Relaxed structures from a DFT study of one added water molecule (whole or as two hydroxyls) in amorphous In-Ga-Zn oxide (In:Ga:Zn = 1:1:4)

They can include metastable forms and reference structures, such as a clean host or a free molecule. Learned potentials proposed many of the starting structures, and made any amorphous part.

A periodic cell (Ga12H2In12O85Zn48), relaxed in r2SCAN:
159
Lattice="12.551 0 0 0 12.551 0 0 0 12.551" pbc="T T T"
O 0.58 8.798 0.092
O 6.983 9.267 0.08
O 0.707 4.537 0.308
O 10.572 6.172 0.452
In 0.178 6.687 0.549
O 8.637 11.969 0.494
O 10.258 2.929 0.625
Zn 1.806 10.233 0.621
In 7.016 5.761 0.732
O 5.597 11.912 0.677
Zn 3.784 0.083 0.792
O 5.292 2.13 0.769
O 0.097 11.441 0.821
Zn 9.115 1.35 0.888
Zn 2.116 3.318 0.856
Zn 3.945 5.662 0.858
H 6.23 2 1.056
O 9.968 9.764 1.419
O 2.706 1.602 1.537
Zn 1.094 0.455 1.571
Zn 10.072 4.615 1.606
Zn 9.926 7.802 1.608
Zn 11.938 9.802 1.681
O 2.012 6.832 1.762
O 5.389 6.399 1.887
O 8.113 7.26 1.863
O 2.696 11.345 1.906
O 7.528 1.461 2.032
O 8.114 4.469 1.97
H 2.069 7.752 2.047
O 3.221 4.316 2.091
Zn 6.958 8.858 2.054
Ga 9.106 11.206 2.142
O 11.837 7.83 2.208
Zn 6.457 12.364 2.397
In 4.244 2.509 2.697
O 9.998 0.064 2.878
Ga 7.536 3.038 2.994
O 7.496 10.72 2.962
Zn 2.413 5.607 3.246
O 4.991 0.549 3.389
O 0.855 0.625 3.546
O 10.423 5.179 3.477
Zn 8.531 6.183 3.521
O 5.886 3.403 3.65
O 5.831 8.466 3.597
Ga 5.497 6.62 3.711
O 12.489 10.556 3.701
In 1.966 11.151 3.794
Zn 11.668 12.418 3.788
In 11.635 6.904 4.023
O 9.676 7.596 4.28
O 8.634 2.648 4.413
Zn 4.429 9.299 4.441
Zn 9.101 0.819 4.46
O 0.939 5.929 4.488
O 3.827 6.251 4.533
O 2.588 9.228 4.465
O 6.966 5.952 4.59
O 3.421 2.792 4.664
Zn 1.961 1.589 4.837
Zn 9.963 3.923 4.919
Zn 7.167 10.518 4.936
Ga 4.682 0.003 5.083
O 11.744 3.186 5.321
O 2.864 12.309 5.304
Zn 5.505 2.694 5.37
Zn 2.02 7.641 5.402
Ga 12.121 9.974 5.434
O 10.295 10.145 5.432
O 5.251 10.82 5.367
Zn 3.662 4.584 5.519
O 12.495 8.179 5.545
O 10.854 0.432 5.574
O 8.158 12.11 5.613
Ga 9.319 8.615 5.713
In 0.365 4.67 6.045
O 7.586 9.035 6.138
Zn 7.143 5.214 6.336
O 5.483 1.088 6.357
Ga 11.875 1.685 6.399
O 5.414 4.239 6.573
O 9.035 4.472 6.631
Zn 9.818 11.609 6.601
O 1.135 1.446 6.669
O 2.215 4.217 6.783
O 0.376 10.955 6.787
Zn 7.21 0.421 7.046
Zn 1.889 12.15 7.056
O 1.992 7.302 7.317
O 9.902 7.882 7.266
Zn 4.724 10.557 7.294
Zn 12.516 7.636 7.448
O 5.025 8.654 7.414
O 11.834 5.737 7.464
Zn 9.697 6.013 7.61
Ga 6.793 8.149 7.59
Zn 9.34 2.997 7.901
O 7.304 6.4 7.913
O 11.167 2.266 7.998
Zn 1.97 2.684 8.144
O 6.158 11.685 8.069
Zn 2.155 5.621 8.208
O 3.374 11.716 8.248
O 8.372 1.284 8.335
Ga 4.79 4.019 8.295
O 10.184 11.002 8.403
O 3.858 2.453 8.541
Zn 3.746 7.766 8.539
Zn 4.726 0.681 8.63
Zn 12.206 10.802 8.595
O 4.005 5.639 8.803
O 11.967 8.804 8.865
In 9.806 8.91 9.066
O 7.525 9.011 9.135
O 1.186 4.419 9.341
O 1.111 1.51 9.507
Ga 6.713 10.675 9.472
Zn 9.397 12.492 9.486
O 8.751 3.787 9.608
In 11.812 5.27 9.624
Zn 7.661 5.398 9.628
O 10.022 6.345 9.564
Ga 11.866 1.871 9.658
Zn 7.35 2.325 9.734
O 6.046 3.991 9.657
O 2.571 8.809 9.756
In 3.058 10.877 10.241
O 5.741 1.234 10.316
O 0.707 10.93 10.273
O 5.162 7.675 10.371
O 10.97 0.489 10.468
O 5.23 10.739 10.504
O 8.038 11.463 10.485
O 11.397 3.412 10.614
Zn 4.866 5.796 10.608
In 0.599 8.704 10.56
O 0.272 6.61 10.93
Zn 6.902 8.123 11.003
Ga 1.996 1.502 11.126
Zn 1.816 4.938 11.109
O 9.745 8.834 11.125
Zn 9.52 3.135 11.273
In 5.006 2.926 11.377
O 7.762 6.37 11.374
Zn 9.697 6.877 11.422
Zn 3.496 8.027 11.39
O 3.037 0.055 11.465
O 2.9 3.099 11.491
O 8.071 1.886 11.64
Zn 12.262 12.094 11.595
O 3.13 6.184 11.734
In 6.901 0.144 11.797
Zn 8.817 10.192 12.103
O 5.448 4.801 12.205
O 3.401 9.735 12.22
O 0.539 1.411 12.319
Zn 5.272 10.158 12.395
Zn 12.057 3.058 12.495

A periodic cell (Ga12H2In12O85Zn48), relaxed in HSE06:
159
Lattice="12.551 0 0 0 12.551 0 0 0 12.551" pbc="T T T"
O 0.561 8.795 0.085
O 6.963 9.262 0.078
O 0.704 4.535 0.306
O 10.573 6.184 0.443
In 0.167 6.688 0.541
O 8.636 11.971 0.496
O 10.264 2.94 0.622
Zn 1.801 10.239 0.602
In 7.024 5.761 0.734
O 5.601 11.925 0.655
Zn 3.779 0.077 0.788
O 5.304 2.144 0.779
O 0.099 11.437 0.818
Zn 9.118 1.359 0.884
Zn 2.118 3.313 0.854
Zn 3.97 5.63 0.856
H 6.235 2.006 1.068
O 9.952 9.766 1.413
O 2.718 1.601 1.535
Zn 1.104 0.451 1.571
Zn 10.068 4.626 1.608
Zn 9.925 7.801 1.592
Zn 11.922 9.798 1.654
O 1.979 6.837 1.756
O 8.111 4.462 1.948
O 5.403 6.385 1.881
O 8.117 7.259 1.871
O 2.685 11.341 1.906
O 7.531 1.466 2.024
H 2.031 7.752 2.042
O 3.215 4.31 2.09
Zn 6.954 8.853 2.057
Ga 9.099 11.21 2.138
O 11.828 7.83 2.206
Zn 6.453 12.371 2.382
In 4.244 2.509 2.694
O 10.001 0.048 2.885
Ga 7.54 3.042 2.984
O 7.495 10.727 2.962
Zn 2.41 5.624 3.233
O 4.98 0.544 3.374
O 0.858 0.625 3.538
O 10.419 5.195 3.479
Zn 8.532 6.207 3.535
O 5.89 3.385 3.635
O 5.805 8.451 3.578
Ga 5.495 6.609 3.702
O 12.498 10.559 3.722
In 1.964 11.146 3.785
Zn 11.675 12.414 3.794
In 11.633 6.915 4.016
O 9.69 7.588 4.323
O 8.651 2.652 4.387
Zn 9.114 0.824 4.459
O 0.924 5.938 4.483
O 3.829 6.231 4.516
O 2.591 9.237 4.468
Zn 4.436 9.302 4.454
O 6.961 5.947 4.586
O 3.424 2.791 4.653
Zn 1.967 1.581 4.833
Zn 9.967 3.928 4.917
Zn 7.178 10.536 4.944
Ga 4.681 0.002 5.066
O 11.753 3.207 5.338
O 2.865 12.296 5.289
Zn 5.497 2.699 5.362
Zn 1.999 7.659 5.407
Ga 12.128 9.972 5.444
O 5.256 10.826 5.366
Zn 3.665 4.579 5.525
O 10.307 10.138 5.462
O 10.871 0.446 5.575
O 12.484 8.178 5.553
O 8.173 12.12 5.624
Ga 9.327 8.617 5.74
In 0.365 4.694 6.041
O 7.589 9.034 6.131
O 5.493 1.081 6.32
Zn 7.144 5.227 6.342
Ga 11.885 1.7 6.399
O 5.418 4.231 6.579
O 9.041 4.478 6.636
Zn 9.837 11.623 6.598
O 1.139 1.444 6.664
O 2.199 4.22 6.773
O 0.38 10.944 6.801
Zn 7.2 0.425 7.043
Zn 1.893 12.143 7.042
O 1.995 7.304 7.319
O 9.87 7.891 7.306
Zn 4.728 10.569 7.296
O 5.034 8.666 7.423
O 11.855 5.742 7.474
Zn 12.528 7.642 7.463
Zn 9.723 6.011 7.623
Ga 6.799 8.16 7.59
Zn 9.342 2.998 7.91
O 7.291 6.41 7.919
O 11.167 2.254 7.997
Zn 1.978 2.681 8.139
O 6.146 11.706 8.083
Zn 2.167 5.616 8.199
O 8.363 1.285 8.337
Ga 4.793 4.01 8.297
O 3.362 11.707 8.257
O 10.182 11.016 8.412
O 3.866 2.444 8.521
Zn 3.767 7.766 8.551
Zn 12.207 10.792 8.604
Zn 4.711 0.667 8.67
O 4.009 5.628 8.797
O 11.954 8.8 8.885
O 7.517 9.035 9.129
In 9.795 8.956 9.066
O 1.196 4.43 9.349
O 1.113 1.52 9.514
Ga 6.7 10.687 9.475
Zn 9.39 12.501 9.5
O 8.736 3.775 9.611
In 11.837 5.264 9.631
Zn 7.666 5.393 9.628
O 10.037 6.279 9.575
Ga 11.871 1.869 9.654
Zn 7.345 2.32 9.739
O 6.032 3.984 9.668
O 2.561 8.8 9.764
In 3.044 10.861 10.239
O 5.737 1.239 10.348
O 0.712 10.915 10.278
O 5.157 7.665 10.367
O 10.981 0.49 10.464
O 5.203 10.716 10.48
O 8.018 11.471 10.492
O 11.404 3.407 10.603
Zn 4.862 5.787 10.608
In 0.6 8.697 10.562
O 0.274 6.612 10.935
Zn 6.897 8.119 10.995
Ga 2.002 1.499 11.127
Zn 1.821 4.937 11.122
O 9.711 8.83 11.105
Zn 9.528 3.14 11.268
In 5.013 2.928 11.396
O 7.755 6.369 11.379
Zn 9.694 6.873 11.399
Zn 3.499 8.02 11.389
O 3.019 0.037 11.458
O 2.916 3.086 11.492
O 8.092 1.872 11.632
Zn 12.275 12.096 11.591
O 3.145 6.174 11.743
In 6.916 0.16 11.809
Zn 8.789 10.182 12.111
O 5.468 4.796 12.204
O 3.394 9.729 12.216
O 0.551 1.415 12.322
Zn 5.264 10.175 12.375
Zn 12.057 3.056 12.482

A periodic cell (Ga12In12O84Zn48), relaxed in r2SCAN:
156
Lattice="12.551 0 0 0 12.551 0 0 0 12.551" pbc="T T T"
O 0.6 8.783 0.119
O 6.974 9.223 0.057
O 0.638 4.53 0.333
O 10.524 6.179 0.43
In 0.201 6.659 0.441
O 8.666 11.915 0.521
Zn 3.857 0.191 0.74
O 5.28 1.904 0.718
O 10.301 2.889 0.685
In 7.011 5.834 0.692
Zn 1.85 10.212 0.659
O 5.599 11.778 0.716
Zn 3.971 5.762 0.819
O 0.112 11.408 0.795
Zn 9.209 1.272 0.943
Zn 2.058 3.306 0.853
O 2.626 1.625 1.546
O 10.045 9.685 1.48
Zn 1.111 0.388 1.56
Zn 10.041 4.619 1.578
Zn 9.973 7.753 1.612
Zn 12.007 9.742 1.7
O 8.072 4.39 1.769
O 3.249 4.373 1.925
O 5.398 6.444 1.889
O 8.124 7.252 1.896
O 2.72 11.39 1.889
Zn 6.945 8.848 2.066
Ga 9.143 11.127 2.15
O 11.98 7.67 2.19
O 7.768 1.287 2.316
Zn 6.437 12.345 2.394
In 4.28 2.493 2.58
Ga 7.447 3.024 2.797
O 10.055 12.534 2.874
O 7.512 10.675 2.959
O 4.964 0.576 3.337
O 0.841 0.556 3.539
Zn 2.467 4.973 3.51
O 10.31 5.154 3.481
O 5.842 3.453 3.553
Zn 8.518 6.243 3.57
O 5.81 8.449 3.624
Ga 5.455 6.607 3.728
O 0.007 10.486 3.677
In 2.032 11.17 3.801
Zn 11.673 12.341 3.84
In 11.668 6.816 4.021
Zn 8.938 0.853 4.257
O 3.022 3.123 4.327
O 9.738 7.614 4.278
O 0.988 5.821 4.417
O 8.33 2.734 4.52
Zn 4.478 9.362 4.494
O 6.949 5.939 4.605
O 3.82 6.139 4.572
O 2.639 9.284 4.603
Zn 1.907 1.639 4.738
Zn 9.848 3.901 4.935
Zn 7.172 10.574 4.93
Ga 4.746 0.132 5.071
Zn 6.36 2.796 5.306
O 11.669 3.26 5.337
Zn 2.192 7.511 5.3
O 2.916 12.445 5.28
Ga 12.203 9.892 5.406
O 5.269 10.921 5.379
O 10.804 0.511 5.52
O 0.01 8.091 5.523
O 10.377 10.147 5.458
Zn 3.873 4.379 5.611
O 8.171 12.153 5.576
Ga 9.336 8.659 5.687
In 0.435 4.631 6.054
O 7.593 9.076 6.11
O 5.675 1.252 6.172
Ga 11.834 1.723 6.369
Zn 7.152 5.361 6.413
Zn 9.843 11.672 6.535
O 1.1 1.469 6.597
O 5.568 4.128 6.588
O 9.028 4.511 6.678
O 0.412 10.957 6.732
O 2.275 4.165 6.818
Zn 7.224 0.441 7.047
Zn 1.909 12.18 6.994
O 2.111 7.255 7.262
O 9.783 7.892 7.266
Zn 4.698 10.613 7.287
O 5.025 8.712 7.43
O 11.928 5.764 7.462
Zn 9.899 6.027 7.495
Zn 0.165 7.662 7.452
Ga 6.802 8.234 7.588
Zn 9.33 3.006 7.943
O 11.171 2.306 7.992
O 7.189 6.472 7.991
Zn 2.006 2.602 8.075
O 6.111 11.776 8.087
Zn 2.248 5.591 8.218
Ga 4.848 3.872 8.295
O 3.325 11.703 8.259
O 8.362 1.303 8.361
O 10.166 11.066 8.367
O 3.877 2.333 8.469
Zn 3.737 7.803 8.535
Zn 12.204 10.832 8.524
Zn 4.693 0.597 8.846
O 4.092 5.531 8.767
O 11.961 8.832 8.77
In 9.797 9 9.006
O 7.5 9.095 9.149
O 1.23 4.533 9.429
O 1.109 1.549 9.47
O 9.967 6.28 9.519
Ga 6.681 10.774 9.501
Zn 9.357 12.507 9.523
Ga 11.858 1.868 9.648
In 11.819 5.255 9.625
Zn 8.012 5.531 9.56
O 8.745 3.758 9.66
O 6.016 3.911 9.733
Zn 7.35 2.312 9.808
O 2.479 8.741 9.762
In 2.996 10.823 10.243
O 0.665 10.939 10.239
O 5.76 1.227 10.398
Zn 5.269 5.725 10.363
O 5.041 7.602 10.414
O 5.151 10.627 10.435
O 10.963 0.491 10.459
O 11.404 3.407 10.619
In 0.486 8.765 10.566
O 7.964 11.548 10.553
O 12.543 6.737 10.89
Zn 6.814 8.165 10.941
Ga 2.002 1.508 11.091
O 9.807 8.915 11.069
Zn 1.909 4.92 11.175
Zn 9.546 3.127 11.327
O 7.758 6.451 11.334
O 3.065 0.071 11.399
Zn 9.75 6.972 11.389
Zn 3.379 7.934 11.399
In 5.005 2.929 11.522
O 2.877 3.129 11.476
Zn 12.244 12.092 11.598
O 8.146 1.88 11.722
In 6.858 0.279 11.995
Zn 8.752 10.21 12.041
O 5.347 4.933 12.163
O 2.545 6.42 12.247
O 3.374 9.698 12.182
O 0.541 1.381 12.264
Zn 5.243 10.115 12.35
Zn 12.061 3.006 12.498

A periodic cell (Ga12H2In12O85Zn48), relaxed in r2SCAN:
159
Lattice="12.551 0 0 0 12.551 0 0 0 12.551" pbc="T T T"
O 6.995 9.225 0.062
O 0.605 8.839 0.193
O 0.691 4.54 0.343
O 10.474 6.163 0.477
In 0.192 6.655 0.495
In 6.98 5.991 0.623
O 8.683 11.925 0.559
O 10.345 2.846 0.74
O 5.595 11.938 0.672
Zn 3.727 12.512 0.749
Zn 2.073 3.216 0.831
Zn 3.928 5.703 0.804
O 5.563 2.388 0.913
O 12.268 11.64 0.892
Zn 2.2 9.598 0.977
Zn 9.374 1.213 1.153
Zn 1.08 0.32 1.52
O 2.731 1.519 1.477
O 7.965 4.382 1.493
O 10.018 9.661 1.486
Zn 9.932 4.58 1.574
Zn 12.014 9.845 1.591
Zn 9.966 7.731 1.685
O 2.566 11.27 1.837
O 3.198 4.335 1.933
O 5.33 6.488 1.871
Ga 6.966 2.953 2.025
O 8.082 7.277 1.954
H 3.818 7.945 2.118
O 11.968 7.645 2.216
Zn 6.902 8.853 2.169
Ga 9.148 11.101 2.187
O 2.87 8.13 2.263
O 7.797 1.342 2.396
Zn 6.464 12.38 2.395
In 4.192 2.463 2.685
O 10.025 12.541 2.908
O 7.488 10.679 2.963
H 2.841 8.546 3.208
O 4.883 0.487 3.272
O 0.894 0.54 3.507
O 5.89 3.416 3.467
Zn 2.45 4.985 3.518
O 10.22 5.105 3.483
Zn 8.491 6.217 3.608
Ga 5.434 6.569 3.732
O 5.66 8.427 3.653
O 0.07 10.473 3.686
In 2.085 11.149 3.832
Zn 11.711 12.328 3.793
In 11.655 6.765 4.032
Zn 8.922 0.881 4.295
O 9.744 7.589 4.271
O 2.977 3.107 4.362
O 0.973 5.798 4.459
O 6.921 5.933 4.622
O 3.814 6.08 4.595
O 2.744 9.192 4.572
Zn 1.876 1.607 4.768
Zn 9.814 3.854 4.948
Ga 4.763 0.137 5.05
Zn 7.177 10.614 4.95
O 8.476 2.518 5.134
Zn 4.616 9.161 5.052
Zn 6.557 2.813 5.161
O 11.694 3.251 5.324
Zn 2.136 7.452 5.318
O 2.933 12.415 5.304
Ga 12.217 9.876 5.397
O 10.393 10.136 5.408
O 5.298 10.953 5.448
O 10.924 0.423 5.524
O 0.022 8.07 5.531
Zn 3.908 4.331 5.632
O 8.204 12.111 5.618
Ga 9.341 8.664 5.659
O 5.71 1.3 6.046
O 7.574 9.032 6.031
In 0.426 4.606 6.109
Ga 11.83 1.718 6.369
Zn 7.162 5.346 6.439
O 5.617 4.077 6.55
Zn 9.882 11.653 6.521
O 1.104 1.428 6.612
O 9.059 4.633 6.699
O 0.473 10.875 6.75
O 2.279 4.144 6.845
Zn 7.239 0.557 6.989
Zn 1.918 12.149 7.016
O 5.002 8.764 7.221
O 2.155 7.268 7.285
O 9.781 7.948 7.259
Zn 4.734 10.741 7.357
O 11.973 5.8 7.499
Zn 9.962 6.091 7.495
Zn 0.208 7.692 7.479
Ga 6.803 8.247 7.544
Zn 9.299 3.033 7.859
O 11.177 2.354 7.975
Zn 2.078 2.534 8.014
O 7.139 6.501 8.005
O 6.141 11.895 8.115
Zn 2.296 5.58 8.236
Ga 4.914 3.817 8.255
O 3.317 11.714 8.319
O 8.365 1.331 8.378
O 10.211 11.073 8.361
O 3.929 2.29 8.467
Zn 3.725 7.894 8.462
Zn 12.236 10.834 8.535
O 4.144 5.471 8.687
O 11.989 8.84 8.798
Zn 4.708 0.589 8.994
In 9.826 9.012 9.015
O 7.496 9.152 9.079
O 1.137 1.625 9.466
O 1.233 4.652 9.499
Zn 8.075 5.562 9.546
O 9.982 6.365 9.515
Ga 6.744 10.842 9.476
Zn 9.414 12.547 9.465
Ga 11.88 1.948 9.631
O 8.811 3.791 9.645
O 6.067 3.905 9.71
In 11.825 5.325 9.675
Zn 7.401 2.351 9.823
O 2.457 8.774 9.769
Zn 5.32 5.777 10.221
O 5.055 7.67 10.198
In 2.985 10.815 10.293
O 0.643 10.975 10.283
O 10.98 0.573 10.438
O 5.199 10.686 10.4
O 5.777 1.269 10.514
O 8.051 11.553 10.54
O 11.425 3.459 10.647
In 0.465 8.82 10.633
Zn 6.804 8.236 10.865
O 12.399 6.841 10.988
Ga 2.051 1.531 11.068
O 9.855 8.951 11.073
Zn 1.964 4.908 11.221
Zn 9.58 3.103 11.339
O 7.765 6.558 11.279
Zn 3.455 7.9 11.304
O 3.099 0.076 11.369
Zn 9.807 7.008 11.414
In 5.103 3.026 11.544
O 2.971 3.126 11.491
Zn 12.195 12.141 11.625
O 8.122 1.975 11.769
In 7.009 0.268 11.961
O 5.32 5.086 12.062
Zn 8.811 10.185 12.103
O 2.555 6.467 12.212
O 3.522 9.65 12.161
O 0.62 1.455 12.267
Zn 5.351 10.203 12.316
Zn 12.077 3.04 12.521

A periodic cell (Ga12H2In12O85Zn48), relaxed in HSE06:
159
Lattice="12.551 0 0 0 12.551 0 0 0 12.551" pbc="T T T"
O 6.969 9.21 0.053
O 0.599 8.84 0.197
O 0.689 4.558 0.347
O 10.464 6.172 0.465
In 0.166 6.655 0.489
In 6.977 5.986 0.629
O 8.659 11.907 0.556
O 10.343 2.868 0.727
O 5.591 11.943 0.655
Zn 3.718 12.51 0.742
Zn 2.075 3.217 0.825
Zn 3.93 5.698 0.817
O 5.558 2.401 0.906
O 12.266 11.661 0.879
Zn 2.213 9.583 0.977
Zn 9.333 1.23 1.096
Zn 1.08 0.331 1.52
O 2.741 1.522 1.476
O 7.955 4.371 1.464
O 10.011 9.662 1.491
Zn 11.993 9.868 1.547
Zn 9.921 4.589 1.581
Zn 9.967 7.73 1.678
O 2.556 11.265 1.837
O 3.186 4.33 1.937
O 5.343 6.475 1.877
Ga 6.959 2.953 2.019
O 8.085 7.271 1.96
H 3.839 7.959 2.149
O 11.963 7.616 2.213
Zn 6.903 8.845 2.177
Ga 9.142 11.108 2.18
O 2.895 8.143 2.277
O 7.79 1.343 2.375
Zn 6.46 12.38 2.377
In 4.192 2.467 2.678
O 10.019 12.534 2.907
O 7.488 10.678 2.961
H 2.849 8.56 3.215
O 4.887 0.496 3.263
O 0.891 0.544 3.5
O 5.885 3.409 3.455
Zn 2.453 4.975 3.535
O 10.218 5.111 3.487
Zn 8.494 6.236 3.627
Ga 5.436 6.557 3.735
O 5.649 8.413 3.65
O 0.072 10.482 3.703
In 2.073 11.153 3.818
Zn 11.706 12.332 3.791
In 11.658 6.763 4.028
Zn 8.918 0.881 4.281
O 9.761 7.57 4.32
O 2.988 3.099 4.36
O 0.958 5.794 4.466
O 6.92 5.932 4.628
O 3.818 6.067 4.595
O 2.74 9.201 4.567
Zn 1.88 1.6 4.761
Ga 4.764 0.132 5.031
Zn 9.825 3.856 4.96
Zn 4.616 9.173 5.039
Zn 7.19 10.615 4.955
O 8.478 2.527 5.098
Zn 6.559 2.805 5.147
O 11.71 3.259 5.342
Zn 2.122 7.466 5.324
O 2.937 12.399 5.282
Ga 12.226 9.873 5.403
O 10.406 10.118 5.442
O 5.306 10.957 5.441
O 10.948 0.425 5.53
O 0.023 8.068 5.533
Zn 3.914 4.324 5.637
O 8.215 12.113 5.619
Ga 9.353 8.656 5.691
O 5.716 1.288 6.024
O 7.585 9.027 6.032
In 0.423 4.621 6.117
Ga 11.845 1.721 6.371
Zn 7.163 5.34 6.447
Zn 9.896 11.659 6.513
O 1.114 1.416 6.607
O 5.623 4.062 6.558
O 9.066 4.629 6.714
O 2.264 4.139 6.84
O 0.481 10.857 6.762
Zn 7.237 0.552 6.984
Zn 1.928 12.13 6.996
O 5.011 8.772 7.223
O 2.158 7.27 7.291
O 9.757 7.949 7.302
Zn 4.744 10.748 7.352
O 11.982 5.802 7.508
Zn 9.972 6.09 7.517
Zn 0.209 7.696 7.486
Ga 6.808 8.247 7.543
Zn 9.309 3.031 7.882
O 11.183 2.344 7.972
Zn 2.097 2.515 7.998
O 7.141 6.504 8.007
O 6.141 11.9 8.12
Zn 2.311 5.571 8.226
Ga 4.925 3.804 8.263
O 3.315 11.704 8.318
O 8.36 1.329 8.379
O 10.212 11.082 8.367
O 3.943 2.278 8.457
Zn 3.725 7.915 8.458
Zn 12.237 10.822 8.541
O 4.148 5.446 8.687
O 11.982 8.835 8.819
Zn 4.706 0.579 9.013
In 9.824 9.049 9.018
O 7.486 9.16 9.073
Zn 9.416 0.004 9.477
O 1.142 1.649 9.471
O 1.24 4.69 9.514
O 9.99 6.307 9.533
Ga 6.737 10.842 9.472
Ga 11.888 1.96 9.628
Zn 8.071 5.548 9.552
O 8.793 3.771 9.663
O 6.062 3.895 9.724
In 11.844 5.336 9.688
Zn 7.399 2.337 9.835
O 2.452 8.789 9.77
Zn 5.293 5.771 10.23
O 5.044 7.667 10.188
In 2.978 10.821 10.288
O 0.648 10.964 10.287
O 10.997 0.582 10.427
O 5.189 10.701 10.388
O 5.778 1.28 10.534
O 8.038 11.552 10.535
O 11.43 3.469 10.632
In 0.479 8.82 10.637
Zn 6.799 8.221 10.85
O 12.407 6.855 10.993
Ga 2.054 1.546 11.067
O 9.812 8.943 11.058
Zn 1.967 4.923 11.236
Zn 9.58 3.118 11.345
O 7.745 6.544 11.283
Zn 3.454 7.913 11.299
O 3.086 0.081 11.354
Zn 9.784 7.002 11.397
In 5.098 3.034 11.55
O 2.978 3.132 11.492
Zn 12.21 12.154 11.612
O 8.169 1.915 11.779
In 7 0.255 11.949
O 5.319 5.085 12.067
O 3.513 9.667 12.146
Zn 8.774 10.171 12.105
O 2.572 6.479 12.218
O 0.635 1.485 12.273
Zn 5.344 10.211 12.298
Zn 12.073 3.061 12.506
